Relaxed crystal structures

TiTcAs2 (Pmc21), relaxed in r2SCAN:
{"group": "Pmc2_1", "cell": {"a": 3.388, "b": 6.389, "c": 5.981}, "sites": [["Ti", "2a", 0, 0.0599, 0], ["Tc", "2b", 0.5, 0.4396, 0.019], ["As", "2a", 0, 0.326, 0.3067], ["As", "2b", 0.5, 0.1838, 0.7025]]}

CsTiTcAs2 (I-4m2), relaxed in r2SCAN:
{"group": "I-4m2", "cell": {"a": 3.957, "c": 15.954}, "sites": [["Cs", "2a", 0, 0, 0], ["Ti", "2c", 0, 0.5, 0.25], ["Tc", "2d", 0, 0.5, 0.75], ["As", "4e", 0, 0, 0.3495]]}

Ti5Tc2C4 (I4/mmm), relaxed in r2SCAN:
{"group": "I4/mmm", "cell": {"a": 3.076, "c": 26.934}, "sites": [["Ti", "2a", 0, 0, 0], ["Ti", "4e", 0, 0, 0.1327], ["Ti", "4e", 0, 0, 0.2891], ["Tc", "4e", 0, 0, 0.4443], ["C", "4e", 0, 0, 0.3705], ["C", "4e", 0, 0, 0.2098]]}

Ti3Tc2C4 (R-3m), relaxed in r2SCAN:
{"group": "R-3m", "cell": {"a": 2.964, "c": 37.828}, "sites": [["Ti", "3a", 0, 0, 0], ["Ti", "6c", 0, 0, 0.2678], ["Tc", "6c", 0, 0, 0.1953], ["C", "6c", 0, 0, 0.3677], ["C", "6c", 0, 0, 0.1054]]}

TiTcSi4 (P4/mmm), relaxed in r2SCAN:
{"group": "P4/mmm", "cell": {"a": 3.172, "c": 7.9}, "sites": [["Ti", "1a", 0, 0, 0], ["Tc", "1d", 0.5, 0.5, 0.5], ["Si", "2g", 0, 0, 0.3327], ["Si", "2h", 0.5, 0.5, 0.1672]]}

TiTc2Si6 (I4/mmm), relaxed in r2SCAN:
{"group": "I4/mmm", "cell": {"a": 3.178, "c": 23.417}, "sites": [["Ti", "2a", 0, 0, 0], ["Tc", "4e", 0, 0, 0.3298], ["Si", "4e", 0, 0, 0.1092], ["Si", "4e", 0, 0, 0.2213], ["Si", "4e", 0, 0, 0.4446]]}

TiTcSi4 (Cmmm), relaxed in r2SCAN:
{"group": "Cmmm", "cell": {"a": 7.807, "b": 4.532, "c": 4.495}, "sites": [["Ti", "2a", 0, 0, 0], ["Tc", "2c", 0.5, 0, 0.5], ["Si", "4g", 0.3309, 0, 0], ["Si", "4h", 0.1633, 0, 0.5]]}

TiTc2Al2 (I4/mmm), relaxed in PBEsol:
{"group": "I4/mmm", "cell": {"a": 3.11, "c": 14.816}, "sites": [["Ti", "2a", 0, 0, 0], ["Tc", "4e", 0, 0, 0.3973], ["Al", "4e", 0, 0, 0.1958]]}

Ti4Tc2C5 (P-3m1), relaxed in r2SCAN:
{"group": "P-3m1", "cell": {"a": 3.012, "c": 14.636}, "sites": [["C", "1a", 0, 0, 0], ["Ti", "2d", "1/3", "2/3", 0.0859], ["C", "2d", "1/3", "2/3", 0.8272], ["Ti", "2c", 0, 0, 0.2575], ["C", "2d", "1/3", "2/3", 0.3468], ["Tc", "2d", "1/3", "2/3", 0.5762]]}

Ti3Tc2Ag7 (P4/mmm), relaxed in PBEsol:
{"group": "P4/mmm", "cell": {"a": 3.088, "c": 20.198}, "sites": [["Ti", "1a", 0, 0, 0], ["Tc", "2h", 0.5, 0.5, 0.0775], ["Ti", "2g", 0, 0, 0.1458], ["Ag", "2h", 0.5, 0.5, 0.2342], ["Ag", "2g", 0, 0, 0.3231], ["Ag", "2h", 0.5, 0.5, 0.4118], ["Ag", "1b", 0, 0, 0.5]]}

Ti3TcC2As2 (P3m1), relaxed in PBEsol:
{"group": "P3m1", "cell": {"a": 3.159, "c": 11.833}, "sites": [["C", "1a", 0, 0, 0], ["Tc", "1b", "1/3", "2/3", 0.0868], ["As", "1c", "2/3", "1/3", 0.2443], ["Ti", "1b", "1/3", "2/3", 0.4068], ["C", "1a", 0, 0, 0.5012], ["Ti", "1c", "2/3", "1/3", 0.5965], ["As", "1b", "1/3", "2/3", 0.7522], ["Ti", "1c", "2/3", "1/3", 0.9059]]}

Ti2TcH2 (I4/mmm), relaxed in PBEsol:
{"group": "I4/mmm", "cell": {"a": 3.098, "c": 10.422}, "sites": [["Tc", "2a", 0, 0, 0], ["Ti", "4e", 0, 0, 0.357], ["H", "4d", 0, 0.5, 0.25]]}

LiTcAs (P4/nmm), relaxed in r2SCAN:
{"group": "P4/nmm", "origin": 2, "cell": {"a": 3.911, "c": 6.48}, "sites": [["Tc", "2a", 0.75, 0.25, 0], ["As", "2c", 0.25, 0.25, 0.245], ["Li", "2c", 0.25, 0.25, 0.6563]]}

TiTcAl6 (P4/mmm), relaxed in r2SCAN:
{"group": "P4/mmm", "cell": {"a": 3.805, "c": 8.271}, "sites": [["Ti", "1a", 0, 0, 0], ["Tc", "1d", 0.5, 0.5, 0.5], ["Al", "1c", 0.5, 0.5, 0], ["Al", "1b", 0, 0, 0.5], ["Al", "4i", 0, 0.5, 0.2532]]}

TiTcAl6 (Cmmm), relaxed in r2SCAN:
{"group": "Cmmm", "cell": {"a": 8.297, "b": 5.347, "c": 5.371}, "sites": [["Ti", "2a", 0, 0, 0], ["Tc", "2c", 0.5, 0, 0.5], ["Al", "2b", 0.5, 0, 0], ["Al", "2d", 0, 0, 0.5], ["Al", "8m", 0.25, 0.25, 0.25]]}

Ti2TcSi6 (I4/mmm), relaxed in r2SCAN:
{"group": "I4/mmm", "cell": {"a": 3.174, "c": 24.131}, "sites": [["Tc", "2a", 0, 0, 0], ["Ti", "4e", 0, 0, 0.3356], ["Si", "4e", 0, 0, 0.1091], ["Si", "4e", 0, 0, 0.2238], ["Si", "4e", 0, 0, 0.4452]]}
